Relaxed structures: amorphous Si72Al17Sc11 oxide

A learned potential made each cell by melting and quenching, and set its density. DFT then relaxed only the atoms.

A cell of the glass (Al5O52Sc3Si20), relaxed in r2SCAN:
80
Lattice="10.4784 0 0 0 10.4784 0 0 0 10.4784" pbc="T T T"
O 3.754 1.07 0.118
O 4.585 4.569 0.111
Sc 2.793 5.257 0.133
O 2.459 9.249 0.068
O 1.09 6.926 0.198
Si 5.928 3.828 0.381
Si 7.271 6.413 0.49
O 8.854 6.68 0.769
O 1.155 0.859 0.997
Si 2.096 7.988 0.983
O 8.535 2.087 1.241
O 3.402 7.031 1.238
O 2.098 4.19 1.577
O 6.354 6.349 1.763
O 6.306 3.46 1.915
O 7.994 9.288 1.927
O 6.259 0.85 2.098
Sc 10.204 1.209 2.21
Si 7.206 2.162 2.238
Al 4.894 7.125 2.335
O 1.345 8.415 2.325
O 5.275 8.844 2.392
Si 6.503 9.81 2.579
O 0.275 2.798 2.967
Si 1.39 3.966 2.987
Si 8.584 9.111 3.451
O 10.077 9.852 3.543
O 0.758 5.308 3.594
O 7.778 2.221 3.734
O 4.664 6.287 3.813
Si 1.065 8.977 3.807
O 8.769 7.643 4.039
O 7.245 9.807 4.099
O 2.454 3.425 4.169
O 2.18 10.056 4.194
O 6.893 4.418 4.935
Al 5.774 5.693 4.932
O 0.933 7.848 4.903
Al 0.596 6.161 5.057
Si 7.441 2.925 5.183
O 4.317 8.974 5.461
Si 3.178 10.108 5.508
O 3.673 1.153 5.571
O 6.81 7.038 5.616
Si 8.475 7.152 5.578
Si 2.197 3.67 5.705
O 9.497 5.946 5.806
O 8.892 2.789 5.898
O 6.313 2.191 6.037
O 2.056 5.363 6.014
Al 5.35 7.935 6.351
O 0.954 3.083 6.489
O 4.666 6.169 6.492
Al 4.728 2.002 6.615
O 3.636 3.69 6.604
O 8.82 8.315 6.651
O 0 0.775 6.845
O 2.241 9.788 6.8
Si 10.029 2.336 6.926
Si 3.387 5.359 7.092
Si 1.075 10.389 7.712
O 5.853 8.637 7.794
O 4.689 1.355 8.179
Si 9.332 8.424 8.182
O 0.264 9.154 8.348
O 9.521 2.65 8.417
O 2.928 5.561 8.563
O 9.603 6.943 8.806
O 1.722 0.758 8.928
O 8.201 9.262 8.973
Si 6.618 8.915 9.156
Si 5.113 1.105 9.682
O 5.94 10.189 9.909
O 6.619 7.489 9.958
O 6.095 2.396 10.076
Sc 8.925 3.365 10.056
O 10.267 4.748 10.179
Si 10.086 6.337 10.233
O 7.242 4.786 10.331
Si 2.276 0.402 10.419

A cell of the glass (Al5O52Sc3Si20), relaxed in r2SCAN:
80
Lattice="10.4784 0 0 0 10.4784 0 0 0 10.4784" pbc="T T T"
O 7.353 2.965 0.044
O 2.912 5.048 0.114
Si 4.004 6.251 0.059
Al 0.76 1.338 0.295
O 6.529 8.178 0.333
O 9.508 1.666 0.546
Sc 3.125 9.492 0.452
O 7.396 0.053 0.613
Si 7.738 7.116 0.603
Si 6.008 9.673 0.583
Si 2.523 3.686 0.894
O 9.128 7.916 0.936
Si 8.48 2.823 1.14
O 1.783 0.424 1.438
O 4.829 6.199 1.446
O 9.341 4.124 1.464
O 3.835 3.105 1.677
O 0.368 6.135 1.83
O 4.869 9.719 1.77
O 7.433 6.281 1.951
O 1.078 8.554 1.965
Al 8.309 0.341 2.146
O 1.464 3.86 2.135
Si 10.241 7.577 2.088
Si 0.091 4.652 2.36
O 8.028 2.092 2.545
Si 5.977 5.91 2.524
Si 0.977 10.065 2.579
O 9.914 10.416 2.619
O 5.934 4.334 2.878
Si 4.702 3.277 3.035
O 5.432 1.887 3.395
O 7.195 10.372 3.418
O 9.569 7.673 3.554
O 3.112 6.436 3.778
O 5.765 6.86 3.805
Sc 5.23 10.215 3.816
O 10.18 4.582 3.915
O 1.834 10.205 3.942
Al 7.142 1.61 4.188
O 3.766 3.822 4.257
Si 4.378 7.188 4.595
O 4.316 8.765 4.762
Si 3.172 5.195 4.881
O 0.262 1.3 5.149
Si 9.636 7.797 5.17
O 8.302 2.089 5.403
Si 0.173 4.893 5.433
Si 1.036 10.363 5.363
O 6.071 0.855 5.464
O 0.145 9.023 5.515
O 1.78 4.865 5.583
O 4.222 6.068 5.823
O 10.129 6.382 5.807
O 8.224 8.19 5.82
Si 9.721 2.125 6.123
O 10.122 3.689 6.368
O 1.884 10.462 6.71
Si 6.056 0.48 7.008
O 6.282 9.377 7.126
Si 7.522 8.355 7.276
O 4.528 0.761 7.452
O 10.01 1.351 7.593
O 6.893 6.913 7.601
O 7.013 1.313 8.12
Al 1.164 0.49 8.162
O 6.617 4.296 8.201
O 8.479 9.085 8.374
Si 6.544 5.804 8.719
Si 4.229 0.928 9.01
Sc 8.748 0.363 9.133
Al 6.417 2.828 9.072
O 2.692 0.45 9.266
O 5.054 6.057 9.328
O 4.791 2.32 9.511
O 0.274 0.072 9.599
O 7.711 6.092 9.853
O 4.969 10.149 9.86
O 1.734 2.701 10.369
O 3.27 7.695 10.429

A cell of the glass (Al5O52Sc3Si20), relaxed in r2SCAN:
80
Lattice="10.4784 0 0 0 10.4784 0 0 0 10.4784" pbc="T T T"
O 5.737 5.466 0.213
O 5.296 1.509 0.331
Si 4.118 5.086 0.39
O 2.652 1.32 0.475
Si 8.575 3.035 0.585
O 7.858 7.067 0.59
Al 1.679 10.328 0.66
O 7.982 9.856 0.903
O 2.612 8.911 0.974
Si 3.965 1.998 1.142
O 3.91 3.638 1.123
Si 7.071 5.768 1.145
O 7.947 4.404 1.206
O 3.38 6.295 1.163
O 0.165 0.04 1.417
O 8.737 1.814 1.646
Si 9.109 0.198 1.782
Si 3.357 7.797 1.825
O 4.94 8.149 2.132
O 4.123 1.478 2.652
O 6.623 6.14 2.651
O 8.932 9.954 3.221
Si 5.853 7.424 3.269
O 2.644 7.673 3.293
O 6.858 8.48 3.956
Si 4.1 1.913 4.198
O 3.833 3.517 4.298
Si 8.362 8.965 4.329
O 4.886 6.829 4.417
O 9.213 7.594 4.632
Si 3.3 7.117 4.653
O 0.043 1.168 4.769
O 2.819 1.163 4.909
O 5.477 1.598 4.932
O 2.622 5.713 5.063
Si 1.385 1.716 5.44
Si 2.951 4.204 5.462
O 8.824 4.874 5.493
O 1.58 3.337 5.605
O 8.233 9.979 5.636
Si 9.187 6.451 5.837
O 3.204 8.176 5.868
Sc 6.7 0.889 6.18
Al 9.611 0.737 6.264
O 8.408 2.154 6.269
O 0.213 6.309 6.445
O 5.55 9.8 6.629
Si 8.465 3.768 6.662
O 0.961 1.155 6.946
O 3.773 4.131 6.889
O 8.114 7.018 6.896
O 7.033 4.217 7.248
Si 3.608 7.837 7.418
Sc 6.737 8.311 7.354
O 5.073 7.05 7.502
O 9.657 3.752 7.773
Si 0.927 6.719 7.83
O 2.531 6.71 7.837
O 9.388 10.383 7.838
Al 4.552 0.088 7.912
Sc 5.447 5.06 7.931
O 0.599 8.292 7.95
O 3.412 1.484 8.154
O 6.081 0.978 8.313
O 3.615 9.168 8.325
Al 1.703 1.307 8.514
Al 3.411 3.355 8.485
Si 10.306 9.448 8.74
O 1.564 3.108 8.806
O 5.195 3.271 8.935
Si 0.173 4.037 8.996
O 0.508 5.624 8.986
O 6.946 8.686 9.222
O 3.576 4.939 9.362
O 1.031 10.421 9.405
Si 6.096 2.066 9.516
O 7.591 2.526 9.872
O 9.553 8.614 9.879
O 9.989 3.473 10.365
Si 8.016 8.558 10.401

A cell of the glass (Al5O52Sc3Si20), relaxed in r2SCAN:
80
Lattice="10.4784 0 0 0 10.4784 0 0 0 10.4784" pbc="T T T"
O 8.663 1.981 0.023
Si 8.964 3.574 0.063
O 1.744 1.568 0.25
O 7.705 4.426 0.681
O 7.818 9.995 0.775
O 10.275 3.684 1.084
Al 0.431 8.581 1.191
Al 1.201 2.617 1.452
O 4.987 4.673 1.604
Sc 0.879 5.477 1.758
Si 6.605 4.472 1.902
O 2.439 3.733 1.961
O 0.55 10.089 1.962
O 0.123 7.18 2.081
O 5.573 9.613 2.227
Si 7.163 9.675 2.234
O 6.733 2.972 2.521
Si 3.697 4.538 2.615
O 7.036 5.702 2.847
O 7.811 8.287 2.792
O 2.742 5.92 2.914
O 7.656 0.477 3.13
O 0.586 1.963 3.12
Si 1.204 0.309 3.232
O 2.761 0.594 3.223
Si 7.325 1.963 3.618
Sc 4.224 9.789 3.606
Si 7.454 6.999 3.739
O 2.898 8.335 3.789
O 4.259 4.155 4.048
O 0.014 4.477 4.003
O 8.715 2.581 4.177
Si 2.434 6.897 4.215
Si 10.265 2.877 4.305
O 8.785 6.521 4.547
O 0.583 10.135 4.573
O 6.246 1.896 4.829
O 0.91 6.733 4.772
O 6.285 7.394 4.764
Si 10.109 5.772 5.017
O 5.104 9.909 5.408
O 3.259 6.324 5.55
Al 3.957 4.626 5.687
O 0.352 2.537 5.767
Al 6.031 8.5 6.081
Si 1.054 9.985 6.111
O 2.81 3.456 6.24
O 2.11 0.814 6.297
Si 6.762 1.9 6.355
O 8.023 0.931 6.51
O 9.922 5.199 6.528
O 2.194 8.889 6.472
Si 1.718 2.4 6.659
O 7.289 3.392 6.656
O 5.213 5.01 6.803
O 7.571 8.888 6.822
Al 3.116 7.427 7.001
O 10.164 9.886 6.955
Sc 3.889 10.194 7.072
O 4.653 8.24 7.239
Si 8.552 10.066 7.267
O 5.488 1.567 7.408
Si 6.531 4.525 7.549
O 7.641 5.673 7.833
Si 9.245 5.412 8.025
O 2.179 6.773 8.228
O 1.541 2.335 8.259
O 10.023 6.649 8.678
O 3.103 0.197 8.78
O 8.455 10.409 8.843
O 6.146 3.691 8.908
Si 5.427 2.245 8.976
O 9.34 4.134 9.058
Si 2.545 1.591 9.35
Si 1.04 6.901 9.344
O 3.928 2.486 9.473
O 6.277 1.19 9.858
Si 7.802 0.658 10.112
O 0.918 8.358 10.059
O 1.346 5.759 10.438

A cell of the glass (Al5O52Sc3Si20), relaxed in r2SCAN:
80
Lattice="10.4784 0 0 0 10.4784 0 0 0 10.4784" pbc="T T T"
O 10.298 7.322 0.034
Si 1.83 0.311 0.248
O 6.052 1.193 0.186
O 6.906 3.759 0.229
O 5.346 5.91 0.33
O 8.003 6.253 0.418
O 5.513 9.165 0.411
O 0.282 0.697 0.475
O 8.448 1.674 0.801
Si 6.749 5.279 0.793
Si 6.99 2.284 0.903
Si 3.892 6.098 1.056
Si 9.278 6.854 1.251
Si 9.933 1.676 1.437
O 10.434 3.232 1.395
O 2.555 0.533 1.685
O 3.921 7.573 1.792
Si 5.095 8.68 1.889
O 3.517 4.882 1.997
O 10.028 5.754 2.145
O 8.89 8.166 2.092
O 6.796 5.155 2.41
O 6.628 2.521 2.55
O 6.356 8.045 2.649
Si 10.253 4.216 2.683
O 4.671 9.98 2.836
O 9.937 1.188 2.952
Si 3.198 0.301 3.127
Si 7.775 8.572 3.216
Si 7.222 3.903 3.337
O 8.826 3.819 3.415
O 7.674 10.178 3.476
Sc 2.975 3.895 3.63
O 1.03 4.092 3.642
O 3.785 1.714 3.701
Sc 5.844 0.886 4.149
O 2.325 9.79 4.051
Al 9.013 0.689 4.294
O 8.162 7.922 4.611
O 6.454 4.082 4.735
O 3.462 5.112 5.006
O 7.642 1.587 5.08
O 0.687 7.849 5.158
Si 2.031 8.746 5.31
O 3.338 7.79 5.444
O 10.123 0.363 5.588
O 5.616 6.415 5.722
O 5.128 0.303 5.818
Sc 9.429 7.239 5.799
O 8.331 5.493 5.933
Si 3.967 6.349 5.914
Si 6.662 5.211 5.951
O 1.799 9.72 6.614
Si 7.733 1.557 6.734
Si 0.579 0.297 6.9
O 7.929 10.419 7.025
O 8.792 2.637 7.229
Si 5.035 0.929 7.315
O 1.188 1.72 7.361
O 6.328 1.9 7.434
O 6.65 4.561 7.409
O 3.757 1.873 7.512
Al 8.395 4.311 7.486
O 3.637 6.101 7.461
O 8.992 7.995 7.853
Si 8.687 9.611 8.197
O 10.189 10.226 8.211
Si 2.398 2.247 8.314
O 9.388 5.182 8.53
O 1.157 6.802 8.493
O 5.217 10.316 8.534
O 2.266 3.821 8.616
Al 2.485 5.525 8.564
Al 9.877 6.742 8.825
O 7.691 9.764 9.493
O 2.457 1.355 9.677
Si 6.146 10.239 9.855
Al 1.585 7.641 10.02
O 2.782 6.311 10.299
O 1.996 9.247 10.3

A cell of the glass (Al4O52Sc4Si20), relaxed in r2SCAN:
80
Lattice="10.4909 0 0 0 10.4909 0 0 0 10.4909" pbc="T T T"
O 1.587 6.749 0.283
O 5.717 0.543 0.51
Si 2.448 3.061 0.461
O 1.961 1.559 0.649
O 6.074 3.619 0.592
O 1.242 4.104 0.618
Si 5.618 9.477 0.91
Si 1.133 0.228 1.044
Al 8.761 6.536 1.01
O 10.089 0.585 1.347
Si 1.148 5.581 1.267
O 4.046 9.112 1.256
O 7.75 1.774 1.577
O 8.902 8.14 1.63
O 3.485 3.396 1.715
Si 6.125 4.702 1.78
O 10.102 5.654 1.808
O 7.558 5.472 1.894
Sc 5.565 1.803 2.037
O 4.778 5.586 2.082
O 6.567 9.086 2.179
Si 9.058 1.276 2.365
O 1.806 10.048 2.357
O 2.141 5.568 2.554
Si 3.393 9.841 2.599
Si 3.508 4.741 2.717
O 4.158 0.736 2.824
Si 8.062 8.818 2.789
O 5.968 3.713 3.109
O 9.679 2.516 3.166
Sc 9.134 4.409 3.287
O 8.509 10.415 3.294
O 3.605 8.827 3.836
O 6.563 1.568 4.012
O 8.227 8.069 4.199
O 3.528 4.338 4.284
Si 6.44 3.069 4.549
Al 7.303 0.168 4.723
O 7.842 3.753 4.834
O 9.437 5.632 4.82
O 6.041 9.545 4.761
Si 4.608 9.002 5.087
Al 9.284 7.306 5.362
O 5.315 3.14 5.691
Si 3.928 3.985 5.824
O 4.728 7.563 5.786
O 10.487 8.442 5.866
O 6.711 5.723 6.09
O 3.871 10.065 6.101
O 8.07 0.483 6.185
Al 8.305 4.943 6.159
O 2.806 3.179 6.651
O 4.193 5.282 6.725
Si 5.387 6.379 6.656
O 8.943 6.562 7.07
O 8.912 3.748 7.265
Si 0.193 8.916 7.366
Si 3.209 10.109 7.535
O 1.742 9.406 7.605
Si 7.982 10.429 7.681
O 6.771 9.283 7.758
O 9.469 9.771 7.971
O 3.016 1.08 8.116
Si 2.37 2.568 8.093
O 0.756 2.594 8.192
O 5.551 6.971 8.169
O 0.358 7.646 8.44
Si 9.966 3.601 8.47
Si 9.725 6.422 8.508
O 0.153 5.1 8.582
Si 5.675 8.504 8.634
O 4.081 9.123 8.564
O 7.622 1.036 8.756
O 3.03 3.247 9.437
Sc 2.082 8.192 9.633
O 9.186 3.228 9.827
O 8.772 6.529 9.783
Sc 7.508 2.342 10.144
O 6.045 8.49 10.193
O 1.254 9.701 10.311
